Relaxed structures from a DFT study of interstitial H near the interface of SiO2 on the polar faces of 4H-SiC

They can include metastable forms and reference structures, such as a clean host or a free molecule. Learned potentials proposed many of the starting structures, and made any amorphous part.

A periodic cell (C91H9O63Si120, charge +1), relaxed in r2SCAN:
283
Lattice="11.0972 0 0 -0.4268 11.089 0 -0.8096 0.6209 25.9901" pbc="T T T"
C 4.068 4.631 0.504
C 4.936 1.629 0.638
C 3.174 7.62 0.625
C 7.962 1.036 0.731
C 0.976 5.296 0.723
C 6.162 6.859 0.698
C 8.279 9.024 0.696
C 2.321 10.555 0.749
C 10.854 0.108 0.755
C 1.889 2.377 0.751
C 10.016 3.047 0.775
C 7.035 3.885 0.774
C 9.185 6.062 0.81
C 0.185 8.284 0.796
C 5.307 9.811 0.774
Si 3.629 2.893 1.229
Si 2.757 5.848 1.168
Si 6.599 2.171 1.345
Si 5.743 5.126 1.296
Si 7.857 7.318 1.35
Si 4.881 8.081 1.331
Si 1.897 8.813 1.338
Si 7.035 10.317 1.267
Si 1.463 0.657 1.373
Si 0.609 3.574 1.378
Si 8.739 4.313 1.387
Si -0.223 6.581 1.43
Si 9.986 9.495 1.373
Si 4.036 11.037 1.355
Si 9.634 1.36 1.489
C 2.751 5.838 3.121
C 6.594 2.146 3.231
C 3.62 2.893 3.157
C 5.729 5.108 3.193
C 7.876 7.315 3.23
C 4.878 8.068 3.213
C 1.904 8.801 3.226
C 7.034 10.307 3.187
C 4.034 11.031 3.234
C 1.468 0.664 3.253
C 9.601 1.384 3.324
C 0.618 3.605 3.256
C 8.736 4.351 3.258
C -0.222 6.567 3.283
C 10 9.517 3.253
Si 5.309 3.382 3.839
Si 2.34 4.121 3.816
Si 4.448 6.337 3.821
Si 1.496 7.068 3.847
Si 6.591 8.567 3.833
Si 6.17 0.425 3.856
Si 3.184 1.174 3.851
Si 0.21 1.891 3.915
Si 8.297 2.628 3.886
Si 10.445 4.84 3.887
Si 7.438 5.59 3.852
Si 9.581 7.8 3.885
Si 3.606 9.303 3.86
Si 0.618 10.022 3.875
Si 8.725 10.747 3.893
C 5.309 3.377 5.741
C 2.34 4.122 5.73
C 7.439 5.592 5.744
C 4.45 6.34 5.726
C 1.49 7.07 5.744
C 6.587 8.562 5.734
C 6.166 0.413 5.75
C 3.181 1.169 5.755
C 0.198 1.894 5.79
C 8.294 2.628 5.768
C 10.44 4.846 5.767
C 9.581 7.804 5.768
C 3.604 9.3 5.756
C 0.618 10.026 5.771
C 8.721 10.752 5.776
Si 1.478 0.665 6.399
Si 9.575 1.392 6.384
Si 6.582 2.135 6.374
Si 3.609 2.889 6.383
Si 0.636 3.625 6.378
Si 8.724 4.358 6.371
Si 5.726 5.108 6.358
Si 2.759 5.841 6.379
Si -0.22 6.575 6.37
Si 7.861 7.324 6.361
Si 4.881 8.063 6.368
Si 1.904 8.795 6.387
Si 10.007 9.528 6.396
Si 7.011 10.274 6.392
Si 4.033 11.023 6.386
C 5.72 5.11 8.245
C -0.219 6.581 8.249
C 7.856 7.331 8.24
C 1.473 0.668 8.292
C 9.571 1.391 8.259
C 6.575 2.126 8.26
C 3.606 2.884 8.286
C 0.637 3.627 8.26
C 8.725 4.357 8.252
C 2.753 5.84 8.281
C 4.88 8.062 8.267
C 1.901 8.796 8.281
C 10.005 9.534 8.283
C 7.008 10.278 8.287
C 4.028 11.019 8.287
Si 6.986 3.858 8.839
Si 9.155 6.113 8.83
Si 7.867 0.917 8.913
Si 4.876 1.65 8.936
Si 1.902 2.4 8.923
Si 10.032 3.107 8.852
Si 4.027 4.608 8.917
Si 1.046 5.345 8.911
Si 6.157 6.83 8.889
Si 3.181 7.565 8.917
Si 0.191 8.3 8.903
Si 8.29 9.044 8.903
Si 5.301 9.783 8.92
Si 2.324 10.522 8.916
Si -0.671 11.265 8.908
C 10.041 3.097 10.719
C 6.975 3.849 10.694
C 9.152 6.119 10.683
C 7.868 0.922 10.828
C 1.895 2.408 10.834
C 4.028 4.609 10.829
C 1.041 5.343 10.826
C 6.156 6.829 10.793
C 3.183 7.567 10.828
C 0.184 8.295 10.798
C 8.287 9.044 10.802
C 5.299 9.784 10.83
C 2.316 10.524 10.81
C -0.678 11.273 10.805
C 4.869 1.649 10.87
Si 8.722 4.356 11.111
Si 1.46 0.675 11.416
Si 9.576 1.426 11.45
Si 6.595 2.164 11.448
Si 5.76 5.092 11.395
Si -0.268 6.562 11.403
Si 7.872 7.299 11.395
Si 1.886 8.799 11.425
Si 10.003 9.542 11.402
Si 7.011 10.278 11.439
Si 3.587 2.899 11.496
Si 0.595 3.622 11.461
Si 2.753 5.843 11.458
Si 4.891 8.061 11.465
Si 4.01 10.998 11.48
C 8.725 4.341 12.839
C 1.46 0.677 13.281
C 5.799 5.079 13.287
C -0.298 6.535 13.313
C 7.887 7.271 13.302
C 1.865 8.796 13.306
C 10.002 9.559 13.279
C 7.011 10.278 13.332
C 9.57 1.455 13.434
C 6.605 2.176 13.391
C 0.555 3.628 13.43
C 2.769 5.857 13.371
C 4.907 8.057 13.417
C 4.005 10.981 13.413
C 3.564 2.916 13.46
Si 7.621 5.44 13.811
Si 8.341 2.876 13.884
Si 10.185 4.795 13.861
Si 4.535 6.303 13.922
Si 1.408 7.072 13.907
Si 9.584 7.815 13.861
Si 0.603 10.043 13.898
Si 8.717 10.784 13.93
Si 6.159 0.424 13.951
Si 3.146 1.147 13.97
Si 0.207 1.875 13.998
Si 5.321 3.405 13.955
Si 6.649 8.529 13.973
Si 3.542 9.216 14.04
Si 2.241 4.192 14.054
C 8.71 4.402 15.161
H 1.25 7.139 15.355
O 9.526 7.956 15.5
O 6.075 0.418 15.577
O 2.932 1.04 15.61
O 5.427 3.602 15.603
O 4.757 6.176 15.566
O 6.979 8.58 15.616
O 0.654 10.212 15.552
O 8.722 10.546 15.575
O 0.387 1.657 15.677
O 2.03 4.46 15.691
O 3.315 8.94 15.666
Si 8.48 9.03 16.13
Si 1.507 0.549 16.23
H 8.703 4.451 16.248
Si 5.125 4.91 16.497
H 10.418 2.047 16.995
Si 6.198 0.707 17.13
Si 2.39 5.132 17.128
O 2.393 6.749 17.128
Si 3.054 8.237 17.116
O 7.439 1.753 17.343
O 3.89 4.628 17.489
O 6.341 5.217 17.54
O 4.872 1.451 17.71
O 8.768 9.02 17.705
O 1.611 0.43 17.841
O 4.519 8.142 17.792
O 10.065 2.183 17.897
O 6.045 10.391 17.884
O 2.087 9.12 18.075
Si 8.568 2.186 18.386
O 1.493 4.551 18.352
Si 5.546 9.035 18.637
O 8.219 3.866 18.716
O 9.03 6.577 18.786
Si 6.588 4.498 18.944
Si 1.472 10.336 18.945
O 6.784 8.068 19.019
Si 8.39 8.091 18.955
Si 4.559 2.154 19.13
O 3.036 2.61 19.303
O 5.561 3.41 19.392
Si 1.906 3.695 19.677
Si 8.75 5.274 19.669
O 0.057 10.031 19.663
O 8.289 1.409 19.756
O 4.831 9.509 19.991
O 0.577 2.947 20.247
O 7.189 5.402 20.153
O 2.505 10.688 20.167
O 5.013 1.113 20.256
O 8.998 8.687 20.308
O 9.895 4.834 20.639
H 4.257 6.418 20.557
Si 4.058 10.733 20.68
H 4.887 6.723 20.805
O 2.449 4.649 20.892
Si -0.982 9.719 20.861
Si 8.7 1.162 21.314
Si -0.446 3.553 21.353
O 9.324 11.029 21.386
O 9.5 2.513 21.736
O 1.048 6.68 21.754
O -0.212 9.006 22.081
O 7.342 0.935 22.17
Si 1.684 5.253 22.199
O 4.524 10.665 22.224
O 0.453 4.202 22.535
Si 0.204 7.618 22.776
Si 5.626 11.526 23.069
O 9.964 6.775 23.189
O 2.56 5.537 23.516
O 5.227 1.584 23.81
O 8.842 4.45 24.083
O 1.15 7.897 24.055
O 4.099 3.698 24.212
O 9.759 2.022 24.302
O 5.102 5.984 24.314
O 3.942 8.171 24.265
O 6.679 8.251 24.271
O 2.382 10.102 24.321
O 8.718 10.368 24.324
O 6.181 10.661 24.293
O 0.005 11.241 24.32
O 2.634 1.569 24.351
Si 9.588 5.869 24.477
Si 3.7 5.177 24.621
Si 4.079 2.203 24.747
Si 5.33 7.51 24.824
Si 2.45 8.552 24.772
Si 7.325 9.668 24.837
Si 1.504 11.311 24.898
Si 9.639 11.62 24.886
Si 8.799 3.116 25.044
O 7.445 2.138 25.319
O -0.091 5.667 25.279
O 8.54 6.754 25.346
H 0.998 3.009 25.646
H 6.259 4.495 25.67
H -0.645 8.86 25.69
H 4.463 10.44 25.672

A periodic cell (C91H9O63Si120, net moment 1 μB), relaxed in r2SCAN:
283
Lattice="11.0972 0 0 -0.4268 11.089 0 -0.8096 0.6209 25.9901" pbc="T T T"
C 3.174 7.605 0.63
C 7.969 1.053 0.748
C 4.932 1.651 0.668
C 6.174 6.843 0.669
C 8.276 9.049 0.702
C 10.859 0.121 0.778
C 1.897 2.381 0.796
C 10.025 3.062 0.807
C 7.039 3.899 0.784
C 0.978 5.306 0.764
C 9.195 6.078 0.811
C 0.189 8.294 0.806
C 5.308 9.814 0.79
C 2.328 10.56 0.768
C 4.043 4.619 0.953
Si 3.623 2.867 1.337
Si 5.765 5.133 1.347
Si 2.735 5.868 1.276
Si 7.862 7.33 1.34
Si 4.887 8.072 1.321
Si 1.906 8.816 1.346
Si 7.035 10.332 1.285
Si 1.468 0.659 1.397
Si 6.6 2.187 1.357
Si 0.616 3.582 1.409
Si 8.746 4.329 1.396
Si 9.987 9.508 1.381
Si 4.042 11.045 1.369
Si 9.64 1.373 1.51
Si -0.222 6.593 1.451
C 6.599 2.156 3.247
C 3.618 2.874 3.245
C 5.753 5.12 3.248
C 2.736 5.859 3.207
C 7.879 7.324 3.232
C 4.885 8.065 3.215
C 1.908 8.805 3.24
C 7.036 10.316 3.203
C 1.473 0.666 3.278
C 9.607 1.392 3.344
C 0.625 3.611 3.286
C 8.742 4.363 3.272
C -0.222 6.578 3.305
C 10.002 9.524 3.265
C 4.04 11.035 3.253
Si 6.595 8.572 3.841
Si 6.174 0.432 3.874
Si 3.186 1.161 3.898
Si 0.215 1.895 3.937
Si 8.303 2.638 3.902
Si 5.318 3.387 3.875
Si 2.341 4.123 3.866
Si 10.45 4.847 3.907
Si 7.454 5.603 3.881
Si 4.456 6.344 3.854
Si 1.488 7.085 3.891
Si 9.581 7.81 3.897
Si 3.613 9.303 3.87
Si 0.621 10.026 3.89
Si 8.729 10.754 3.908
C 6.593 8.566 5.744
C 6.172 0.419 5.768
C 3.185 1.162 5.792
C 0.204 1.897 5.811
C 8.301 2.635 5.783
C 5.319 3.381 5.771
C 2.345 4.124 5.768
C 10.446 4.852 5.786
C 7.452 5.601 5.768
C 4.459 6.345 5.753
C 1.488 7.08 5.778
C 9.584 7.81 5.781
C 3.611 9.3 5.769
C 0.622 10.029 5.786
C 8.726 10.756 5.79
Si 1.481 0.665 6.424
Si 9.581 1.396 6.4
Si 6.591 2.138 6.396
Si 3.617 2.889 6.408
Si 0.64 3.628 6.401
Si 8.732 4.363 6.391
Si 5.737 5.114 6.381
Si 2.763 5.848 6.403
Si -0.22 6.582 6.391
Si 7.867 7.331 6.381
Si 4.889 8.068 6.387
Si 1.909 8.802 6.407
Si 10.011 9.533 6.412
Si 7.017 10.278 6.408
Si 4.041 11.021 6.409
C 1.478 0.669 8.31
C 9.577 1.391 8.272
C 6.585 2.127 8.278
C 3.617 2.884 8.303
C 0.642 3.628 8.276
C 8.731 4.359 8.267
C 5.731 5.114 8.262
C 2.76 5.845 8.297
C -0.216 6.585 8.264
C 7.863 7.336 8.257
C 4.891 8.067 8.281
C 1.908 8.802 8.295
C 10.012 9.537 8.297
C 7.016 10.28 8.302
C 4.038 11.018 8.304
Si 9.161 6.116 8.848
Si 7.876 0.918 8.934
Si 1.91 2.401 8.938
Si 10.036 3.106 8.866
Si 6.993 3.858 8.858
Si 4.037 4.609 8.93
Si 1.051 5.349 8.923
Si 6.165 6.834 8.909
Si 3.191 7.572 8.928
Si 0.198 8.303 8.919
Si 8.298 9.047 8.923
Si 5.312 9.784 8.941
Si 2.334 10.525 8.934
Si -0.665 11.267 8.927
Si 4.887 1.649 8.955
C 10.044 3.093 10.724
C 6.982 3.848 10.709
C 9.159 6.12 10.696
C 7.877 0.922 10.845
C 1.907 2.408 10.839
C 4.04 4.609 10.832
C 1.048 5.345 10.827
C 6.165 6.831 10.807
C 3.194 7.576 10.827
C 0.193 8.297 10.81
C 8.295 9.045 10.818
C 5.311 9.784 10.846
C 2.328 10.526 10.821
C -0.67 11.274 10.818
C 4.883 1.645 10.881
Si 8.729 4.354 11.124
Si 1.471 0.675 11.425
Si 5.77 5.093 11.411
Si 2.766 5.852 11.444
Si -0.26 6.562 11.416
Si 7.88 7.3 11.415
Si 1.898 8.801 11.437
Si 10.012 9.542 11.42
Si 9.585 1.425 11.472
Si 6.605 2.163 11.473
Si 3.605 2.896 11.5
Si 0.597 3.619 11.456
Si 4.899 8.062 11.485
Si 7.02 10.279 11.463
Si 4.021 10.996 11.502
C 8.734 4.337 12.848
C 1.474 0.674 13.281
C 5.812 5.08 13.296
C 2.786 5.867 13.327
C -0.289 6.532 13.32
C 7.898 7.27 13.313
C 1.877 8.795 13.313
C 10.013 9.556 13.29
C 6.615 2.175 13.411
C 3.586 2.912 13.45
C 0.559 3.618 13.393
C 4.914 8.055 13.431
C 7.019 10.277 13.351
C 4.016 10.976 13.428
C 9.581 1.45 13.45
Si 7.635 5.436 13.827
Si 8.354 2.877 13.907
Si 10.197 4.788 13.866
Si 4.542 6.297 13.934
Si 1.424 7.065 13.898
Si 9.593 7.814 13.881
Si 0.615 10.042 13.905
Si 6.167 0.423 13.987
Si 3.158 1.146 13.978
Si 0.225 1.874 14.002
Si 5.338 3.412 13.982
Si 2.257 4.192 13.964
Si 6.657 8.525 13.99
Si 8.726 10.776 13.956
Si 3.549 9.209 14.069
C 8.725 4.403 15.173
H 1.281 7.13 15.346
O 2.027 4.512 15.545
O 9.53 7.95 15.514
O 6.069 0.412 15.604
O 2.946 1.032 15.612
O 5.462 3.626 15.619
O 4.732 6.162 15.572
O 6.976 8.565 15.625
O 0.666 10.211 15.551
O 8.727 10.52 15.59
O 0.422 1.663 15.665
O 3.309 8.918 15.69
Si 1.519 0.546 16.239
Si 8.473 9.011 16.163
H 8.712 4.443 16.259
Si 5.114 4.911 16.545
Si 2.322 5.119 17.003
H 10.355 1.738 17.058
O 2.366 6.733 17.138
Si 6.191 0.744 17.165
Si 3.028 8.228 17.154
O 7.413 1.779 17.356
O 3.789 4.576 17.417
O 4.848 1.478 17.707
O 6.201 5.284 17.677
O 8.717 8.973 17.735
O 1.192 11.491 17.84
O 9.982 1.522 17.925
O 4.476 8.177 17.868
O 6.009 10.41 17.913
O 1.262 4.355 17.954
O 2.032 9.093 18.098
Si 8.594 2.169 18.387
O 8.709 3.795 18.481
O 8.89 6.501 18.725
Si 5.521 9.076 18.702
Si 8.349 8.011 18.978
Si 1.441 10.325 18.97
Si 4.464 2.227 19.093
O 2.878 2.531 19.144
O 6.737 8.087 19.096
Si 1.7 3.609 19.326
Si 5.819 5.053 19.275
O 5.339 3.522 19.424
Si 8.661 5.076 19.475
O 0.027 10.039 19.69
O 8.183 1.522 19.814
H 4.819 5.992 19.769
O 0.419 2.929 20.041
O 7.187 5.178 20.138
O 4.831 9.579 20.066
O 2.471 10.668 20.198
O 4.899 1.197 20.251
O 2.225 4.833 20.25
O 9.019 8.607 20.311
O 9.781 4.867 20.618
Si 4.021 10.813 20.707
Si 10.058 9.715 20.861
Si -0.482 3.611 21.219
Si 8.68 1.228 21.317
O 9.216 11.009 21.35
O 1.008 6.804 21.556
Si 1.72 5.356 21.678
O 9.587 2.505 21.774
O -0.266 9.055 22.129
O 7.345 1.047 22.243
O 0.609 4.278 22.256
O 4.486 10.821 22.265
O 3.081 5.511 22.521
Si 0.222 7.634 22.703
Si 6.034 0.578 23.103
O 10.031 6.761 23.19
O 5.24 1.777 23.84
O 1.262 7.803 23.941
Si 3.761 5.375 23.963
O 8.878 4.476 24.117
O 5.254 6.04 24.095
O 9.817 2.073 24.347
O 3.877 3.84 24.34
O 3.992 8.204 24.262
O 6.707 8.332 24.268
O 2.354 10.067 24.346
O 8.693 10.45 24.333
O 6.133 10.754 24.324
O 0.012 11.247 24.35
O 2.657 1.557 24.367
Si 9.632 5.893 24.486
Si 4.037 2.312 24.774
Si 5.384 7.523 24.779
Si 2.473 8.508 24.758
Si 7.299 9.76 24.838
H 2.831 6.002 24.902
Si 1.516 11.305 24.915
Si 9.653 11.659 24.905
Si 8.828 3.143 25.069
O 7.482 2.148 25.341
O -0.056 5.698 25.314
O 8.572 6.779 25.349
H 1.043 3.024 25.689
H 6.235 4.531 25.678
H -0.648 8.864 25.7
H 4.466 10.455 25.687

A periodic cell (C91H9O63Si120, charge +1), relaxed in r2SCAN:
283
Lattice="11.0972 0 0 -0.4268 11.089 0 -0.8096 0.6209 25.9901" pbc="T T T"
C 4.926 1.661 0.644
C 3.156 7.602 0.638
C 7.962 1.05 0.737
C 6.164 6.837 0.659
C 8.269 9.043 0.695
C 10.854 0.117 0.767
C 1.883 2.382 0.78
C 10.013 3.06 0.797
C 7.024 3.899 0.778
C 4.009 4.64 0.76
C 0.959 5.306 0.763
C 9.18 6.075 0.807
C 0.178 8.292 0.801
C 5.301 9.813 0.777
C 2.323 10.557 0.756
Si 3.602 2.878 1.32
Si 5.739 5.129 1.333
Si 2.707 5.875 1.295
Si 7.859 7.328 1.345
Si 4.872 8.077 1.323
Si 7.029 10.33 1.283
Si 1.459 0.658 1.389
Si 6.6 2.184 1.357
Si 0.6 3.581 1.407
Si 8.736 4.327 1.397
Si 1.889 8.818 1.351
Si 9.98 9.507 1.382
Si 4.033 11.043 1.364
Si 9.633 1.37 1.504
Si -0.237 6.593 1.45
C 6.589 2.156 3.239
C 3.611 2.887 3.213
C 5.728 5.119 3.217
C 2.728 5.858 3.197
C 7.866 7.324 3.226
C 4.876 8.067 3.207
C 1.898 8.807 3.237
C 7.028 10.317 3.195
C 4.032 11.04 3.24
C 1.466 0.668 3.267
C 9.598 1.391 3.335
C 0.614 3.612 3.279
C 8.729 4.362 3.266
C -0.233 6.579 3.3
C 9.993 9.525 3.26
Si 6.586 8.575 3.841
Si 6.167 0.433 3.872
Si 3.177 1.169 3.886
Si 0.206 1.895 3.935
Si 8.296 2.637 3.9
Si 5.308 3.388 3.867
Si 2.328 4.125 3.863
Si 10.438 4.848 3.907
Si 7.437 5.601 3.871
Si 4.444 6.347 3.852
Si 1.477 7.085 3.89
Si 9.571 7.811 3.898
Si 3.603 9.307 3.868
Si 0.612 10.029 3.891
Si 8.721 10.755 3.908
C 4.45 6.348 5.745
C 6.584 8.569 5.739
C 6.164 0.421 5.76
C 3.178 1.169 5.778
C 0.196 1.899 5.804
C 8.292 2.636 5.777
C 5.31 3.385 5.759
C 2.336 4.127 5.759
C 10.437 4.854 5.781
C 7.439 5.602 5.756
C 1.481 7.082 5.771
C 9.575 7.812 5.777
C 3.603 9.305 5.762
C 0.614 10.032 5.781
C 8.718 10.758 5.785
Si 1.474 0.669 6.421
Si 9.573 1.398 6.4
Si 6.583 2.141 6.394
Si 3.608 2.893 6.406
Si 0.631 3.631 6.401
Si 8.722 4.366 6.389
Si 5.727 5.116 6.379
Si 2.755 5.85 6.403
Si -0.228 6.584 6.391
Si 7.858 7.333 6.378
Si 4.881 8.072 6.386
Si 1.901 8.805 6.406
Si 10.003 9.536 6.412
Si 7.01 10.281 6.407
Si 4.033 11.026 6.406
C 1.472 0.674 8.305
C 9.571 1.396 8.269
C 6.577 2.131 8.272
C 3.609 2.889 8.298
C 0.636 3.633 8.272
C 8.724 4.363 8.261
C 5.723 5.117 8.257
C 2.753 5.849 8.293
C -0.222 6.588 8.261
C 7.855 7.339 8.251
C 4.883 8.071 8.276
C 1.902 8.805 8.291
C 10.005 9.541 8.293
C 7.009 10.284 8.297
C 4.031 11.024 8.298
Si 9.154 6.12 8.846
Si 7.869 0.922 8.932
Si 1.903 2.405 8.938
Si 10.031 3.111 8.866
Si 6.987 3.863 8.856
Si 4.03 4.614 8.931
Si 1.044 5.353 8.925
Si 6.158 6.838 8.907
Si 3.184 7.575 8.929
Si 0.192 8.308 8.918
Si 8.291 9.051 8.921
Si 5.305 9.789 8.939
Si 2.327 10.529 8.933
Si -0.671 11.271 8.925
Si 4.88 1.655 8.954
C 10.04 3.1 10.723
C 6.978 3.854 10.705
C 9.154 6.125 10.693
C 7.872 0.927 10.841
C 1.901 2.414 10.839
C 4.034 4.614 10.832
C 1.043 5.35 10.829
C 6.16 6.836 10.804
C 3.189 7.579 10.829
C 0.188 8.302 10.808
C 8.29 9.05 10.814
C 5.305 9.79 10.842
C 2.322 10.531 10.819
C -0.674 11.279 10.815
C 4.877 1.652 10.878
Si 8.725 4.36 11.123
Si 1.466 0.681 11.427
Si 5.765 5.098 11.41
Si -0.265 6.568 11.416
Si 7.875 7.305 11.413
Si 1.892 8.806 11.437
Si 10.007 9.548 11.419
Si 9.58 1.431 11.471
Si 6.6 2.169 11.47
Si 3.598 2.903 11.504
Si 0.594 3.626 11.461
Si 2.76 5.855 11.453
Si 4.895 8.068 11.483
Si 7.016 10.284 11.46
Si 4.017 11.002 11.498
C 8.73 4.344 12.847
C 1.471 0.681 13.284
C 5.809 5.086 13.294
C 2.781 5.87 13.344
C -0.292 6.54 13.319
C 7.894 7.277 13.311
C 1.873 8.802 13.313
C 10.01 9.563 13.289
C 7.016 10.284 13.348
C 9.578 1.458 13.449
C 6.612 2.182 13.407
C 0.557 3.627 13.405
C 4.911 8.061 13.429
C 4.014 10.984 13.423
C 3.58 2.92 13.457
Si 7.631 5.443 13.825
Si 8.35 2.884 13.905
Si 10.191 4.797 13.868
Si 4.542 6.304 13.935
Si 1.418 7.074 13.904
Si 9.59 7.821 13.878
Si 0.612 10.049 13.906
Si 6.165 0.431 13.982
Si 3.156 1.153 13.978
Si 0.22 1.88 14.005
Si 5.336 3.418 13.979
Si 2.25 4.198 13.991
Si 6.654 8.533 13.989
Si 8.723 10.784 13.952
Si 3.548 9.22 14.06
C 8.718 4.411 15.171
H 1.271 7.14 15.352
O 9.529 7.958 15.512
O 6.065 0.424 15.601
O 2.95 1.039 15.614
O 5.468 3.628 15.619
O 2.02 4.502 15.589
O 4.746 6.17 15.574
O 6.976 8.576 15.626
O 0.667 10.217 15.554
O 8.726 10.533 15.588
O 0.422 1.668 15.67
O 3.318 8.941 15.684
Si 1.523 0.553 16.237
Si 8.475 9.023 16.157
H 8.703 4.453 16.257
Si 5.135 4.918 16.538
Si 2.352 5.14 17.029
H 10.38 1.734 17.07
O 2.395 6.753 17.133
Si 3.051 8.248 17.142
Si 6.215 0.755 17.156
O 7.437 1.794 17.336
O 3.821 4.591 17.433
O 4.88 1.486 17.73
O 6.23 5.283 17.67
O 8.73 8.989 17.731
O 4.502 8.192 17.849
O 1.202 11.506 17.842
O 10.009 1.543 17.945
O 6.044 10.425 17.91
O 1.331 4.448 18.079
O 2.06 9.106 18.099
Si 8.609 2.182 18.375
O 8.726 3.806 18.489
O 8.916 6.513 18.721
Si 5.547 9.087 18.683
Si 8.367 8.021 18.967
Si 1.459 10.337 18.961
Si 4.505 2.233 19.113
O 6.755 8.091 19.091
O 2.921 2.551 19.182
Si 5.85 5.061 19.263
Si 1.768 3.639 19.41
O 5.373 3.533 19.455
Si 8.683 5.093 19.47
O 0.052 10.038 19.692
O 8.177 1.534 19.8
H 4.847 5.995 19.77
O 4.849 9.584 20.048
O 0.472 2.964 20.105
O 7.21 5.201 20.142
O 2.487 10.683 20.194
O 4.926 1.205 20.282
O 9.033 8.612 20.307
O 2.333 4.785 20.444
O 9.799 4.884 20.624
Si 4.037 10.809 20.694
Si 10.067 9.727 20.846
Si -0.494 3.62 21.24
Si 8.683 1.229 21.293
O 9.231 11.025 21.33
O 0.969 6.82 21.57
O 9.572 2.513 21.77
Si 1.646 5.378 21.759
O -0.28 9.08 22.141
O 7.355 1.027 22.226
O 0.557 4.3 22.33
O 4.498 10.783 22.26
Si 0.171 7.656 22.717
O 2.929 5.678 22.77
Si 5.627 11.631 23.076
O 9.988 6.77 23.189
Si 4.098 5.21 23.674
O 5.262 1.746 23.817
O 5.398 6.018 24.037
O 1.207 7.792 23.967
O 8.865 4.468 24.107
O 3.949 3.773 24.199
O 6.669 8.345 24.249
O 2.675 1.526 24.345
O 9.819 2.064 24.339
O 3.901 7.976 24.265
O 8.699 10.437 24.324
O 6.14 10.749 24.322
O 0.021 11.23 24.337
O 2.389 10.035 24.351
Si 9.608 5.889 24.485
Si 4.066 2.232 24.767
Si 5.382 7.532 24.797
Si 2.428 8.477 24.777
Si 7.305 9.761 24.839
Si 1.523 11.275 24.907
Si 9.659 11.649 24.896
Si 8.827 3.134 25.062
O 7.473 2.149 25.329
O -0.074 5.703 25.308
O 8.536 6.769 25.342
H 1.017 3.021 25.674
H 6.254 4.507 25.674
H 3.089 5.273 25.654
H -0.659 8.863 25.696
H 4.462 10.454 25.675
